Relaxed surfaces of Cu2SiSe3 (Imm2)

Miller indices refer to the conventional cell with roughly a = 3.9 Å, b = 11.6 Å, c = 5.5 Å. A slab's termination, or an adsorbate's site, needn't be the most stable one. Unless it was free, the lattice is the bulk crystal's, which may come from another functional.

A (010) slab (4 Cu, 6 Se and 2 Si atoms), relaxed in RPBE:
12
Lattice="3.9987 0 0 0 5.6486 0 0 0 23.9166" pbc="T T F"
Se 0 1.409 7.022
Cu 1.999 2.51 7.713
Si 0 0.282 8.987
Se 1.999 4.478 9.054
Cu 1.999 2.848 10.936
Se 0 1.469 10.971
Se 1.999 4.293 12.946
Cu 0 0.023 12.981
Se 0 1.654 14.862
Si 1.999 3.106 14.93
Cu 0 5.334 16.204
Se 1.999 4.233 16.894

A (010) slab with H added as an adsorbate (8 Cu, 1 H, 12 Se and 4 Si atoms), relaxed in RPBE with the first 12 atoms held:
25
Lattice="3.9987 5.6486 0 -3.9987 5.6486 0 0 0 23.9166" pbc="T T F"
Se 0 1.409 5.772
Se 0 7.058 5.772
Cu -1.999 8.158 6.463
Cu 1.999 8.158 6.463
Si 0 0.282 7.737
Si 0 5.931 7.737
Se -1.999 4.478 7.804
Se 1.999 4.478 7.804
Se 0 1.469 9.721
Cu -1.999 2.848 9.686
Cu 1.999 2.848 9.686
Se 0 7.117 9.721
Se -2.016 4.235 11.734
Se 1.956 4.265 11.673
Cu -0.042 5.631 11.711
Cu 3.946 5.713 11.719
H -0.014 9.975 13.628
Se 0.022 1.626 13.653
Si -1.874 2.938 13.715
Se 0.114 7.178 13.667
Si -1.288 9.149 13.759
Cu 0.04 5.257 15.112
Cu -0.016 11.04 15.175
Se -1.98 4.149 15.681
Se 1.988 4.109 15.842

A (010) slab with H added as an adsorbate (8 Cu, 1 H, 12 Se and 4 Si atoms), relaxed in RPBE with the first 12 atoms held:
25
Lattice="3.9987 5.6486 0 -3.9987 5.6486 0 0 0 23.9166" pbc="T T F"
Se 0 1.409 5.772
Se 0 7.058 5.772
Cu -1.999 8.158 6.463
Cu 1.999 8.158 6.463
Si 0 0.282 7.737
Si 0 5.931 7.737
Se -1.999 4.478 7.804
Se 1.999 4.478 7.804
Se 0 1.469 9.721
Cu -1.999 2.848 9.686
Cu 1.999 2.848 9.686
Se 0 7.117 9.721
Se -1.92 4.346 11.625
Se 1.916 4.34 11.629
Cu 0 5.798 11.797
Cu -0.003 11.265 11.829
H 0.002 10.313 13.194
Se -0.007 1.834 13.59
Se -0.006 7.421 13.64
Si -2.016 3.228 13.673
Si 2 3.224 13.68
Cu 0.001 10.98 14.705
Cu 0.003 5.446 14.97
Se -1.995 4.354 15.645
Se 2.001 4.355 15.649

A (010) slab with H added as an adsorbate (8 Cu, 1 H, 12 Se and 4 Si atoms), relaxed in RPBE with the first 12 atoms held:
25
Lattice="3.9987 5.6486 0 -3.9987 5.6486 0 0 0 23.9166" pbc="T T F"
Se 0 1.409 5.772
Se 0 7.058 5.772
Cu -1.999 8.158 6.463
Cu 1.999 8.158 6.463
Si 0 0.282 7.737
Si 0 5.931 7.737
Se -1.999 4.478 7.804
Se 1.999 4.478 7.804
Se 0 1.469 9.721
Cu -1.999 2.848 9.686
Cu 1.999 2.848 9.686
Se 0 7.117 9.721
Se 1.999 4.335 11.658
Cu -3.968 5.678 11.733
Cu -0.03 5.678 11.733
Se -1.999 4.265 11.76
Si 1.999 2.979 13.49
Se -0.02 1.648 13.631
Se 0.02 7.297 13.631
Si -1.999 3.029 13.716
Cu -3.771 5.419 15.037
Cu -0.228 5.419 15.037
Se 1.999 4.516 15.42
Se -1.999 4.083 15.793
H 1.999 3.395 16.41

A (010) slab (8 Cu, 12 Se and 4 Si atoms), relaxed in RPBE with the first 12 atoms held:
24
Lattice="3.9987 5.6486 0 -3.9987 5.6486 0 0 0 23.9166" pbc="T T F"
Se 0 1.409 5.772
Se 0 7.058 5.772
Cu -1.999 8.158 6.463
Cu 1.999 8.158 6.463
Si 0 0.282 7.737
Si 0 5.931 7.737
Se -1.999 4.478 7.804
Se 1.999 4.478 7.804
Se 0 1.469 9.721
Cu -1.999 2.848 9.686
Cu 1.999 2.848 9.686
Se 0 7.117 9.721
Cu 0 0.02 11.727
Se -1.999 4.291 11.699
Se 1.999 4.291 11.698
Cu 0 5.669 11.727
Se 0.002 1.647 13.611
Se -0.002 7.296 13.611
Si -1.999 3.094 13.679
Si 1.999 3.101 13.68
Cu 0 5.331 14.963
Cu 0 10.98 14.963
Se -1.999 4.224 15.644
Se 1.999 4.227 15.647
